Relaxed structures from a DFT study of these cases:
- the reaction Ga* + F* + Hhfac(g) → Ga(hfac)* + HF(g) at a top Ga atom (originally bonded to 5 F) on amorphous GaF3
- the reaction Ga(hfac)* + 2 F* → Ga vacancy + GaF2(hfac)(g) at a top Ga atom (originally bonded to 5 F) on amorphous GaF3
- the reaction Ga* + 3 F* → Ga vacancy + GaF3(g) at a top Ga atom (originally bonded to 5 F) on amorphous GaF3
- the reaction Ga* + 3 F* + Hhfac(g) → Ga vacancy + GaF2(hfac)(g) + HF(g) at a top Ga atom (originally bonded to 5 F) on amorphous GaF3
- the vacancy left by removing a top Ga atom (originally bonded to 5 F) and 3 F on amorphous GaF3
- a top Ga atom (originally bonded to 5 F) carrying 1 hfac (the surface has 1 F fewer) on amorphous GaF3

They can include metastable forms and reference structures, such as a clean host or a free molecule. Learned potentials proposed many of the starting structures, and made any amorphous part.

A slab (C5F77Ga24HO2), relaxed in r2SCAN+rVV10 with the first 37 atoms held:
109
Lattice="11.8 0 0 0 11.8 0 0 0 30" pbc="T T F"
F 5.499 10.3 6
F 2.721 4.565 6.251
F 8.123 4.655 6.911
F 0.906 1.278 6.956
F 5.497 5.391 7.026
F 10.036 0.454 7.3
F 3.39 7.111 7.346
F 7.75 7.463 7.412
Ga 3.699 5.171 7.524
F 10.577 3.028 7.555
Ga 5.578 10.918 7.602
F 7.37 11.511 7.599
F 5.22 0.968 7.843
Ga 7.06 5.948 7.872
F 0.721 6.88 7.936
F 3.733 10.646 8.024
Ga 11.488 1.407 8.189
F 8.195 2.291 8.338
F 4.308 3.477 8.263
Ga 9.163 3.945 8.331
F 10.085 5.64 8.307
F 1.759 9.291 8.547
Ga 8.721 0.465 8.625
Ga 2.305 7.481 8.839
F 2.752 1.047 8.898
F 10.232 8.165 8.928
F 5.935 9.578 8.884
F 2.911 5.622 9.138
F 5.808 6.727 9.138
F 9.158 10.447 9.086
Ga 2.246 11.035 9.052
F 0.512 11.544 9.05
Ga 4.396 1.905 9.258
F 7.716 4.903 9.253
Ga 11.276 6.661 9.362
F 0.51 2.511 9.515
F 10.194 1.097 9.606
F 3.764 8.145 9.846
F 0.306 5.09 9.877
F 9.922 3.693 10.003
F 4.707 0.17 10.17
F 7.663 0.393 10.186
F 5.974 2.276 10.2
F 1.032 7.486 10.231
Ga 5.646 8.215 10.243
F 7.627 8.212 10.328
Ga 9.276 9.068 10.266
F 3.514 2.802 10.635
F 2.721 10.662 10.806
Ga 11.579 3.596 10.873
F 10.138 6.715 10.932
F 10.88 9.2 11.2
F 8.074 3.045 11.443
F 5.253 9.624 11.395
F 1.579 1.136 11.614
Ga 7.047 1.457 11.59
F 5.974 4.66 11.553
F 1.449 3.814 11.724
F 3.071 5.953 11.778
F 5.484 7.136 11.786
F 8.722 10.065 11.78
Ga 4.333 11.213 11.843
F 11.068 2.144 11.907
Ga 2.728 2.577 12.324
F 10.819 4.575 12.273
F 11.159 11.404 12.294
F 6.077 11.796 12.284
F 3.849 1.083 12.611
F 8.43 5.559 12.59
F 8.526 0.866 12.656
Ga 4.793 5.538 12.659
F 0.294 6.785 12.652
F 6.249 2.49 12.949
Ga 7.397 4.053 12.889
Ga 10.247 6.259 12.888
Ga 0.308 1.048 13.014
Ga 10.24 9.88 12.951
F 3.848 3.86 13.061
F 2.25 8.267 13.147
F 9.648 8.106 13.174
Ga 2.031 6.418 13.265
F 3.526 10.385 13.282
F 1.549 2.291 13.767
F 6.181 5.049 13.926
F 0.035 9.412 13.865
F 3.895 6.449 13.986
F 1.349 11.59 13.999
F 8.463 3.059 14.121
Ga 1.879 9.823 14.113
F 10.801 1.361 14.289
F 9.458 10.919 14.293
F 1.561 5.207 14.4
Ga 8.933 1.106 14.464
F 10.232 5.928 14.598
O 7.127 0.669 14.938
F 4.483 2.092 15.288
F 4.637 11.728 15.267
F 2.273 9.455 15.747
C 5.006 1.028 15.918
C 6.537 1.164 15.946
O 9.35 1.492 16.286
C 7.117 1.813 17.028
C 8.498 1.9 17.131
F 4.495 0.986 17.151
H 6.494 2.193 17.821
F 9.85 3.597 18.021
C 9.143 2.525 18.376
F 9.963 1.643 18.954
F 8.225 2.898 19.274

A slab (C5F77Ga24HO2), relaxed in r2SCAN+rVV10 with the first 37 atoms held:
109
Lattice="11.8 0 0 0 11.8 0 0 0 30" pbc="T T F"
F 5.499 10.3 6
F 2.721 4.565 6.251
F 8.123 4.655 6.911
F 0.906 1.278 6.956
F 5.497 5.391 7.026
F 10.036 0.454 7.3
F 3.39 7.111 7.346
F 7.75 7.463 7.412
Ga 3.699 5.171 7.524
F 10.577 3.028 7.555
Ga 5.578 10.918 7.602
F 7.37 11.511 7.599
F 5.22 0.968 7.843
Ga 7.06 5.948 7.872
F 0.721 6.88 7.936
F 3.733 10.646 8.024
Ga 11.488 1.407 8.189
F 8.195 2.291 8.338
F 4.308 3.477 8.263
Ga 9.163 3.945 8.331
F 10.085 5.64 8.307
F 1.759 9.291 8.547
Ga 8.721 0.465 8.625
Ga 2.305 7.481 8.839
F 2.752 1.047 8.898
F 10.232 8.165 8.928
F 5.935 9.578 8.884
F 2.911 5.622 9.138
F 5.808 6.727 9.138
F 9.158 10.447 9.086
Ga 2.246 11.035 9.052
F 0.512 11.544 9.05
Ga 4.396 1.905 9.258
F 7.716 4.903 9.253
Ga 11.276 6.661 9.362
F 0.51 2.511 9.515
F 10.194 1.097 9.606
F 3.764 8.144 9.846
F 0.307 5.091 9.878
F 9.922 3.693 10.003
F 4.706 0.171 10.169
F 7.664 0.394 10.187
F 5.976 2.277 10.2
F 1.032 7.487 10.23
Ga 5.645 8.214 10.244
F 7.626 8.211 10.327
Ga 9.275 9.067 10.265
F 3.514 2.799 10.637
F 2.72 10.663 10.805
Ga 11.579 3.595 10.873
F 10.137 6.712 10.933
F 10.88 9.201 11.199
F 5.249 9.623 11.396
F 8.081 3.043 11.455
F 1.577 1.133 11.62
Ga 7.047 1.457 11.591
F 5.981 4.66 11.558
F 1.45 3.813 11.724
F 3.076 5.951 11.777
F 5.486 7.136 11.787
F 8.72 10.064 11.779
Ga 4.332 11.214 11.842
F 11.067 2.143 11.904
Ga 2.727 2.576 12.326
F 10.822 4.574 12.275
F 11.156 11.406 12.299
F 6.076 11.795 12.282
F 3.849 1.083 12.615
F 8.436 5.551 12.609
F 0.299 6.785 12.646
F 8.523 0.861 12.658
Ga 4.797 5.535 12.661
F 6.249 2.491 12.948
Ga 7.401 4.045 12.903
Ga 10.253 6.259 12.89
Ga 10.24 9.877 12.948
Ga 0.302 1.051 13.02
F 3.85 3.857 13.062
F 9.647 8.103 13.17
F 2.253 8.267 13.151
Ga 2.036 6.418 13.262
F 3.519 10.389 13.281
F 1.546 2.292 13.77
F 6.182 5.044 13.933
F 0.035 9.407 13.861
F 3.899 6.448 13.986
F 1.339 11.591 14.009
F 8.461 3.045 14.143
Ga 1.875 9.824 14.114
F 10.789 1.373 14.288
F 9.454 10.912 14.291
F 1.566 5.203 14.393
Ga 8.924 1.096 14.469
F 10.253 5.937 14.6
O 7.107 0.685 14.923
F 4.526 2.068 15.3
F 4.61 11.7 15.289
F 2.27 9.455 15.748
C 5.004 0.992 15.943
C 6.537 1.077 15.987
O 9.361 1.361 16.309
C 7.143 1.571 17.134
F 4.473 0.969 17.166
C 8.526 1.638 17.22
H 6.538 1.847 17.981
F 9.858 3.213 18.345
C 9.196 2.071 18.533
F 10.061 1.135 18.928
F 8.299 2.257 19.508

A slab (C5F77Ga24HO2), relaxed in r2SCAN+rVV10 with the first 37 atoms held:
109
Lattice="11.8 0 0 0 11.8 0 0 0 30" pbc="T T F"
F 5.499 10.3 6
F 2.721 4.565 6.251
F 8.123 4.655 6.911
F 0.906 1.278 6.956
F 5.497 5.391 7.026
F 10.036 0.454 7.3
F 3.39 7.111 7.346
F 7.75 7.463 7.412
Ga 3.699 5.171 7.524
F 10.577 3.028 7.555
Ga 5.578 10.918 7.602
F 7.37 11.511 7.599
F 5.22 0.968 7.843
Ga 7.06 5.948 7.872
F 0.721 6.88 7.936
F 3.733 10.646 8.024
Ga 11.488 1.407 8.189
F 8.195 2.291 8.338
F 4.308 3.477 8.263
Ga 9.163 3.945 8.331
F 10.085 5.64 8.307
F 1.759 9.291 8.547
Ga 8.721 0.465 8.625
Ga 2.305 7.481 8.839
F 2.752 1.047 8.898
F 10.232 8.165 8.928
F 5.935 9.578 8.884
F 2.911 5.622 9.138
F 5.808 6.727 9.138
F 9.158 10.447 9.086
Ga 2.246 11.035 9.052
F 0.512 11.544 9.05
Ga 4.396 1.905 9.258
F 7.716 4.903 9.253
Ga 11.276 6.661 9.362
F 0.51 2.511 9.515
F 10.194 1.097 9.606
F 3.764 8.142 9.846
F 0.307 5.089 9.873
F 9.92 3.694 10.005
F 4.707 0.167 10.163
F 7.663 0.394 10.185
F 5.971 2.273 10.21
F 1.033 7.486 10.23
Ga 5.646 8.214 10.245
F 7.626 8.214 10.328
Ga 9.277 9.069 10.266
F 3.51 2.805 10.629
F 2.72 10.663 10.805
Ga 11.58 3.597 10.871
F 10.142 6.709 10.936
F 10.887 9.2 11.195
F 5.236 9.618 11.401
F 8.078 3.043 11.459
F 1.579 1.132 11.626
Ga 7.05 1.451 11.595
F 5.981 4.65 11.564
F 1.452 3.817 11.719
F 3.078 5.957 11.787
F 5.491 7.13 11.785
F 8.73 10.06 11.782
Ga 4.33 11.219 11.838
F 11.069 2.144 11.902
Ga 2.725 2.579 12.32
F 10.832 4.575 12.278
F 11.174 11.405 12.294
F 6.078 11.786 12.275
F 8.536 0.862 12.65
F 3.861 1.098 12.602
F 8.445 5.537 12.622
Ga 4.799 5.534 12.665
F 0.312 6.79 12.651
Ga 7.397 4.04 12.907
Ga 10.264 6.258 12.895
Ga 10.258 9.873 12.945
Ga 0.3 1.056 13.026
F 6.261 2.474 12.968
F 3.852 3.855 13.063
F 9.662 8.098 13.17
F 2.279 8.272 13.193
Ga 2.043 6.425 13.276
F 3.508 10.425 13.287
F 1.545 2.302 13.766
F 6.187 5.044 13.935
F 0.059 9.397 13.857
F 3.91 6.441 13.997
F 1.321 11.604 14.034
Ga 1.882 9.842 14.131
F 8.457 3.023 14.152
F 10.781 1.394 14.289
F 9.503 10.893 14.294
F 1.571 5.21 14.407
Ga 8.917 1.124 14.462
F 10.267 5.937 14.607
O 7.168 0.471 14.877
F 5.448 10.146 15.305
F 4.484 0.29 15.363
F 2.31 9.521 15.769
C 6.74 0.16 16.029
C 5.357 11.293 15.989
O 9.328 1.345 16.311
C 7.379 0.351 17.246
F 4.891 11.027 17.207
C 8.63 0.95 17.292
H 6.896 0.045 18.159
C 9.314 1.209 18.643
F 10.509 0.618 18.666
F 9.483 2.522 18.812
F 8.59 0.74 19.664

A slab (C5F77Ga24HO2), relaxed in r2SCAN+rVV10 with the first 37 atoms held:
109
Lattice="11.8 0 0 0 11.8 0 0 0 30" pbc="T T F"
F 5.499 10.3 6
F 2.721 4.565 6.251
F 8.123 4.655 6.911
F 0.906 1.278 6.956
F 5.497 5.391 7.026
F 10.036 0.454 7.3
F 3.39 7.111 7.346
F 7.75 7.463 7.412
Ga 3.699 5.171 7.524
F 10.577 3.028 7.555
Ga 5.578 10.918 7.602
F 7.37 11.511 7.599
F 5.22 0.968 7.843
Ga 7.06 5.948 7.872
F 0.721 6.88 7.936
F 3.733 10.646 8.024
Ga 11.488 1.407 8.189
F 8.195 2.291 8.338
F 4.308 3.477 8.263
Ga 9.163 3.945 8.331
F 10.085 5.64 8.307
F 1.759 9.291 8.547
Ga 8.721 0.465 8.625
Ga 2.305 7.481 8.839
F 2.752 1.047 8.898
F 10.232 8.165 8.928
F 5.935 9.578 8.884
F 2.911 5.622 9.138
F 5.808 6.727 9.138
F 9.158 10.447 9.086
Ga 2.246 11.035 9.052
F 0.512 11.544 9.05
Ga 4.396 1.905 9.258
F 7.716 4.903 9.253
Ga 11.276 6.661 9.362
F 0.51 2.511 9.515
F 10.194 1.097 9.606
F 3.764 8.142 9.846
F 0.306 5.09 9.874
F 9.92 3.694 10.005
F 4.707 0.167 10.163
F 7.663 0.394 10.185
F 5.972 2.273 10.21
F 1.033 7.486 10.23
Ga 5.645 8.214 10.245
F 7.626 8.214 10.328
Ga 9.277 9.069 10.266
F 3.509 2.804 10.629
F 2.719 10.663 10.805
Ga 11.58 3.596 10.871
F 10.141 6.71 10.936
F 10.887 9.201 11.195
F 5.236 9.618 11.401
F 8.079 3.043 11.461
F 1.577 1.132 11.628
Ga 7.05 1.451 11.595
F 5.982 4.65 11.566
F 1.451 3.817 11.719
F 3.08 5.956 11.787
F 5.491 7.13 11.787
F 8.729 10.062 11.781
Ga 4.33 11.219 11.837
F 11.068 2.145 11.904
Ga 2.725 2.578 12.32
F 10.831 4.576 12.277
F 11.171 11.406 12.296
F 6.077 11.786 12.275
F 3.86 1.097 12.602
F 8.446 5.536 12.626
F 0.314 6.79 12.647
F 8.536 0.862 12.652
Ga 4.8 5.533 12.666
Ga 7.398 4.038 12.911
Ga 10.265 6.259 12.893
Ga 10.257 9.874 12.945
Ga 0.298 1.058 13.029
F 6.261 2.473 12.967
F 3.852 3.853 13.063
F 9.66 8.099 13.167
F 2.278 8.271 13.195
Ga 2.044 6.424 13.276
F 3.505 10.425 13.285
F 1.545 2.302 13.768
F 6.186 5.039 13.939
F 0.056 9.398 13.858
F 3.91 6.44 13.998
F 1.319 11.604 14.036
Ga 1.88 9.842 14.131
F 8.457 3.022 14.156
F 10.78 1.394 14.292
F 9.498 10.893 14.295
F 1.571 5.21 14.407
Ga 8.916 1.12 14.466
F 10.275 5.943 14.604
O 7.161 0.479 14.876
F 5.441 10.157 15.294
F 4.472 0.299 15.358
F 2.309 9.52 15.768
C 6.727 0.171 16.027
C 5.347 11.301 15.983
O 9.326 1.333 16.318
C 7.361 0.363 17.246
F 4.879 11.029 17.199
C 8.619 0.948 17.296
H 6.872 0.062 18.157
F 10.462 0.528 18.693
C 9.302 1.187 18.651
F 9.545 2.489 18.81
F 8.543 0.77 19.67
